Tetragonal Ti5SbP2 from first principles

The starting structure is a guess, made by putting other elements into another crystal's structure, and relaxing or resizing it with learned potentials.

Method
r2SCAN: meta-GGA DFT (VASP), gave the structure
PET-MAD-S 1.6: machine-learned potential, relaxed for itself
HSE06: hybrid DFT (VASP), at the r2SCAN geometry

Computing times, on virtual CPUs of a shared AMD EPYC server
Method | k-points | One run
r2SCAN (VASP) | 7×7×7 | not given
r2SCAN (GPAW) | 7×7×7 | 25 min on 8 CPUs
LAK (VASP) | 7×7×7 | not given
rMS-RPBEl (VASP) | 7×7×7 | not given
HSE06 (VASP) | 6×6×6 | not given
PET-MAD-S 1.6 | n/a | under 1 s on 1 CPU
PBEsol+DMFT (w2dynamics) | 6×6×6 | not given
One run is the wall time to compute the 16-atom cell from scratch, at fixed geometry with those k-points, plus any analysis of its bands, orbitals and charges, which differs between methods. HSE06 (VASP) takes its exact exchange from every second k-point along each axis. DMFT's k-points and times are for primitive cells, which can have fewer atoms, and one run covers its bands and all the iterations of its loop.

The formation energy's elemental references include orthorhombic P. HSE06 tends to make a metal's bands too wide and its moments too large, so a GGA is often nearer to measurement. The density of states is a broadened average over interpolated bands, and can be 20% or more from the value at the Fermi level itself.

Structure
The crystal is tetragonal, I4/mcm (No. 140), with a = 6.546 Å, c = 11.815 Å. Its sites are P 8h (0.141, 0.359, 0); Ti 4c (0, 0, 0), 16l (0.343, 0.157, 0.1390); Sb 4a (0, 0, 1/4).

Properties
Formation energy (eV/atom): r2SCAN gives −1.057, PET-MAD-S 1.6 gives −1.053
Bulk modulus (GPa): PET-MAD-S 1.6 gives 120
Density of states within 0.4 eV of E_F (states/eV per atom): r2SCAN gives 0.62, HSE06 gives 0.44

Stability
At 0 K, PET-MAD-S 1.6 finds no imaginary vibration at the zone centre.